Relaxed structures: AgNbO3/CaHfO3 on SrTiO3(001)

Each layer is strained to the substrate's lattice, and an alloy is one ordered cell. In a superlattice, the layers' middles were held while the interfaces relaxed.

A superlattice of the two layers (Ag11Ca13Hf13Nb11O72), relaxed in r2SCAN:
120
Lattice="5.524 0 0 0 5.524 0 0 0 47.9759" pbc="T T T"
Hf 2.776 2.771 -0.003
Nb 5.499 5.52 0.002
O 3.829 0.947 0.166
O 4.542 3.771 0.165
O 0.339 0.081 1.944
Ag 5.502 2.613 1.959
O 2.421 2.864 2.027
Ag 2.78 5.38 1.969
O 3.93 1.155 3.718
O 4.394 3.916 3.727
Nb 2.734 2.603 3.941
Nb 0.041 5.369 3.962
O 1.143 1.606 4.188
O 1.637 4.387 4.18
Ag 2.799 0.011 5.94
O 3.051 2.715 5.93
Ag 5.486 2.764 5.936
O 5.238 5.466 5.919
O 1.154 1.606 7.698
O 1.608 4.368 7.698
Nb 0 0 7.897
Nb 2.762 2.762 7.897
O 3.916 1.156 8.097
O 4.37 3.918 8.097
O 0.277 0.057 9.871
Ag 0.002 2.713 9.871
O 2.485 2.819 9.871
Ag 2.76 5.475 9.871
O 3.916 1.156 11.646
O 4.37 3.918 11.646
Nb 0 0 11.846
Nb 2.762 2.762 11.846
O 1.154 1.606 12.045
O 1.608 4.368 12.045
Ag 2.764 0.049 13.82
O 3.039 2.705 13.82
Ag 5.522 2.811 13.82
O 5.247 5.467 13.82
O 1.15 1.6 15.567
O 1.605 4.361 15.599
Nb 5.494 0.144 15.797
Nb 2.789 2.902 15.79
O 3.892 1.138 15.993
O 4.382 3.902 16.013
Ag 2.69 0.03 17.745
O 0.288 0.081 17.771
Ag 0.073 2.764 17.756
O 2.445 2.767 17.767
O 4.403 3.881 19.428
O 3.855 1.084 19.564
Nb 2.81 2.92 19.734
Nb 5.481 0.128 19.76
O 1.658 4.393 20.034
O 1.19 1.538 20.069
O 3.161 2.672 21.638
Ca 2.734 0.316 21.722
O 5.078 5.354 21.656
Ag 0.02 2.928 21.817
O 1.123 1.692 23.363
O 1.843 4.588 23.403
Hf 2.767 2.808 23.757
Hf 0.054 5.493 23.75
O 3.904 1.136 24.076
O 4.435 3.91 24.285
Ca 2.848 5.305 25.694
O 0.56 0.201 25.755
Ca 5.477 2.498 25.758
O 2.223 2.957 25.753
O 3.851 1.082 27.312
O 4.477 3.827 27.36
Hf 0.009 0.001 27.778
Hf 2.776 2.77 27.778
O 1.09 1.683 28.218
O 1.697 4.446 28.222
Ca 2.705 0.258 29.797
O 3.318 2.564 29.797
Ca 0.063 3.019 29.787
O 4.976 5.335 29.796
O 1.07 1.689 31.379
O 1.692 4.451 31.379
Hf 0 0 31.817
Hf 2.762 2.762 31.817
O 3.832 1.073 32.255
O 4.454 3.835 32.255
O 0.55 0.196 33.837
Ca 5.468 2.506 33.837
O 2.212 2.958 33.837
Ca 2.818 5.268 33.837
O 3.832 1.073 35.418
O 4.454 3.835 35.418
Hf 0 0 35.857
Hf 2.762 2.762 35.857
O 1.07 1.689 36.295
O 1.692 4.451 36.295
Ca 2.706 0.256 37.876
O 3.312 2.566 37.876
Ca 0.056 3.018 37.876
O 4.974 5.328 37.876
O 1.07 1.687 39.457
O 1.69 4.45 39.457
Hf 5.522 0 39.894
Hf 2.762 2.762 39.895
O 3.832 1.073 40.338
O 4.452 3.836 40.34
O 0.549 0.195 41.917
Ca 5.463 2.507 41.926
O 2.209 2.956 41.913
Ca 2.82 5.265 41.922
O 3.83 1.069 43.508
O 4.451 3.835 43.519
Hf 2.749 2.755 43.931
Hf 0.011 5.522 43.927
O 1.045 1.706 44.36
O 1.707 4.467 44.355
O 3.269 2.571 45.948
Ca 2.717 0.229 45.98
Ca 0.034 3 45.984
O 5.024 5.35 45.976
O 1.132 1.5 47.501
O 1.567 4.328 47.483
